Relaxed surfaces of Rh2SnAs (P21)

Miller indices refer to the conventional cell with roughly a = 5.0 Å, b = 5.0 Å, c = 5.0 Å, beta = 90.3°. A slab's termination, or an adsorbate's site, needn't be the most stable one. Unless it was free, the lattice is the bulk crystal's, which may come from another functional.

A (001) slab (6 As, 12 Rh and 6 Sn atoms), relaxed in r2SCAN+rVV10 with the first 10 atoms held:
24
Lattice="4.9287 0 0 0 5.0438 0 0 0 29.5893" pbc="T T F"
Rh 3.002 0.196 11.568
Rh 4.295 2.654 12.595
Sn 1.744 3.606 13.196
Sn 4.209 0.347 13.972
Rh 1.83 1.299 14.572
Rh 0.537 3.757 15.599
As 3.281 2.766 15.889
As 0.817 0.823 16.704
Rh 3.002 4.876 16.994
Rh 4.295 2.291 18.021
Sn 1.755 3.713 7.594
Rh 4.22 2.99 8.137
Sn 4.301 0.491 8.406
Rh 1.895 1.528 9.223
As 3.282 3.169 10.379
Rh 0.737 4.019 10.371
As 0.769 1.173 11.267
Sn 1.737 3.29 18.654
Sn 4.191 5.008 19.405
Rh 1.737 0.927 19.747
Rh 0.515 3.26 21.022
As 3.157 2.356 21.495
Rh 3.156 4.784 21.829
As 0.734 0.494 22.003
